Relaxed surfaces of CCsScAl4Te2Se4 (I-4m2)

Miller indices refer to the conventional cell with roughly a = 7.8 Å, c = 10.9 Å. A slab's termination, or an adsorbate's site, needn't be the most stable one. Unless it was free, the lattice is the bulk crystal's, which may come from another functional.

A (100) slab (12 Al, 3 C, 3 Cs, 3 Sc, 12 Se and 6 Te atoms), relaxed in r2SCAN:
39
Lattice="7.6882 0 0 0 11.0494 0 0 0 27.9652" pbc="T T F"
Se 7.036 9.547 7.858
Se 1.391 2.45 8.228
Al 0.422 0.402 8.735
Cs 7.562 5.66 9.699
Te 3.872 10.9 9.703
Te 3.699 5.524 9.843
Sc 3.262 2.762 10.076
Al 6.326 9.812 10.17
C 0.106 0 10.601
Al 1.742 10.13 10.948
Se 5.57 2.815 11.834
Al 7.533 1.428 11.854
Se 5.826 8.16 11.967
Se 1.96 8.126 12.137
Se 1.891 2.705 12.235
Al 3.895 6.542 12.263
Al 5.402 4.233 13.847
Te 0 -0.001 13.983
Te 0 5.453 13.983
C 3.844 5.464 13.983
Sc 0 8.235 13.983
Cs 3.844 11.011 13.983
Al 2.286 4.233 14.118
Se 5.797 2.705 15.731
Al 3.793 6.542 15.703
Se 5.728 8.126 15.828
Se 1.862 8.16 15.998
Al 0.155 1.428 16.111
Se 2.118 2.815 16.131
Al 5.947 10.13 17.017
C 7.582 0 17.364
Al 1.362 9.812 17.795
Sc 4.426 2.762 17.89
Te 3.989 5.524 18.122
Cs 0.126 5.66 18.266
Te 3.816 10.9 18.262
Al 7.266 0.402 19.23
Se 6.297 2.45 19.737
Se 0.652 9.547 20.107

A (100) slab (12 Al, 3 C, 3 Cs, 3 Sc, 12 Se and 6 Te atoms), relaxed in r2SCAN with the first 13 atoms held:
39
Lattice="7.6882 0 0 0 11.0494 0 0 0 26.3292" pbc="T T F"
Te 0 0.022 12.034
Cs 3.844 0 12.034
Al 2.261 4.261 12.034
Al 5.427 4.261 12.034
Te 0 5.503 12.034
C 3.844 5.525 12.034
Sc 0 8.287 12.034
Al 3.844 6.788 13.617
Se 1.896 8.287 13.93
Se 5.793 8.287 13.93
Se 1.949 2.762 13.983
Se 5.74 2.762 13.983
Al 0 1.263 14.295
Te 3.844 10.976 7.533
Te 3.844 5.458 7.794
Cs 0 5.531 8.168
Sc 3.844 2.766 8.436
C 0 10.987 8.43
Al 1.609 10.069 8.686
Al 6.079 10.069 8.686
Al 0 1.254 9.801
Se 1.902 2.794 10.021
Se 5.786 2.794 10.021
Se 1.921 8.123 9.987
Se 5.768 8.123 9.987
Al 3.844 6.549 10.295
Te 3.844 11.038 15.558
C 0 11.039 15.789
Al 1.575 9.857 15.936
Al 6.113 9.857 15.936
Te 3.844 5.642 15.968
Sc 3.844 2.697 16.255
Cs 0 5.452 16.453
Al 0 1.364 17.204
Al 3.844 7.874 17.337
Se 1.895 2.473 17.917
Se 5.794 2.473 17.917
Se 1.736 8.559 17.927
Se 5.952 8.559 17.927

A (112) slab (12 Al, 3 C, 3 Cs, 3 Sc, 12 Se and 6 Te atoms), relaxed in r2SCAN with the first 17 atoms held:
39
Lattice="7.7509 0 0 0 10.8727 0 0 0 28.0582" pbc="T T F"
Te 1.797 2.718 12.076
Se 5.683 2.718 12.118
Te 1.766 8.155 12.107
Se 5.631 8.155 12.065
Al 3.803 4.317 12.345
Al 5.374 6.556 13.941
Cs 3.688 0 14.029
Se 7.563 0.037 14.029
Sc 7.563 2.718 14.029
C 3.688 5.436 14.029
Se 7.563 5.399 14.029
Al 2.002 6.556 14.117
Al 3.573 4.317 15.713
Se 1.693 2.718 15.94
Te 5.579 2.718 15.982
Se 1.745 8.155 15.993
Te 5.61 8.155 15.951
Se 0.876 1.028 7.733
Te 5.928 8.265 7.873
Al 7.212 10.285 8.672
Cs 7.645 5.336 9.899
Se 3.617 10.801 10.003
Al 1.265 0.981 10.092
Sc 4.067 7.994 10.082
Se 3.888 5.445 10.205
C 7.347 10.867 10.526
Al 5.647 0.81 10.782
Al 7.477 9.666 12.009
Al 7.65 9.666 16.049
Al 1.729 0.81 17.276
C 0.029 10.867 17.532
Se 3.488 5.445 17.853
Al 6.111 0.981 17.966
Sc 3.309 7.994 17.976
Se 3.759 10.801 18.055
Cs 7.482 5.336 18.159
Al 0.164 10.285 19.386
Te 1.448 8.265 20.185
Se 6.5 1.028 20.325

A (301) slab (20 Al, 5 C, 5 Cs, 5 Sc, 20 Se and 10 Te atoms), relaxed in r2SCAN with the first 27 atoms held:
65
Lattice="7.6882 0 0 3.8441 17.014 0 0 0 30.0932" pbc="T T F"
Sc 3.844 11.718 12.567
Al 3.844 4.365 13.183
Se 1.896 5.895 13.217
Se 5.793 5.895 13.217
Te 3.844 14.43 13.196
Cs 7.688 14.408 13.191
Al 7.688 9.9 13.771
Al 2.261 1.546 14.154
Al 5.427 1.546 14.154
C 3.844 2.776 14.44
Te 7.688 2.755 14.435
Se 5.74 11.289 14.414
Se 9.637 11.289 14.414
Sc 7.688 5.467 15.064
Cs 3.844 8.158 15.688
Te 7.688 8.179 15.693
Al 3.844 15.128 15.679
Se 5.793 16.659 15.714
Se 9.584 16.659 15.714
Al 3.844 3.649 16.267
Al 5.427 12.309 16.651
Al 9.949 12.309 16.651
Se 1.896 5.039 16.91
Se 5.793 5.039 16.91
C 3.844 13.54 16.936
Te 7.688 13.519 16.931
Sc 7.688 16.231 17.56
Se 1.877 1.193 8.056
Se 5.809 1.192 8.056
Al 7.688 0.001 8.628
Te 7.688 15.289 8.892
Sc 3.843 1.222 9.797
C 3.844 15.388 9.782
Al 5.49 14.364 9.866
Al 9.887 14.364 9.865
Cs 7.689 3.589 10.335
Se 5.656 12.023 10.468
Se 9.722 12.022 10.467
Te 3.846 3.971 10.579
Te 3.843 8.936 11.148
Al 7.689 10.923 11.203
Al 3.843 16.406 11.531
Se 2.054 0.563 11.891
Se 5.633 0.565 11.891
C 7.688 9.065 11.963
Al 6.055 7.954 12.108
Al 9.319 7.953 12.108
Al 7.688 9.221 18.077
Se 5.601 10.364 18.153
Se 9.776 10.363 18.152
Te 3.844 2.075 18.295
Cs 7.688 1.68 18.489
Al 1.665 6.633 18.674
Al 6.023 6.633 18.674
Al 3.844 14.346 18.783
C 7.688 7.526 19.162
Se 5.757 15.695 19.27
Se 9.62 15.696 19.27
Te 3.844 6.963 20.018
Sc 3.844 10.028 20.394
Al 7.688 8.49 20.92
Te 3.843 12.781 20.919
Cs 7.687 12.819 21.085
Se 5.827 9.342 21.944
Se 9.55 9.34 21.944
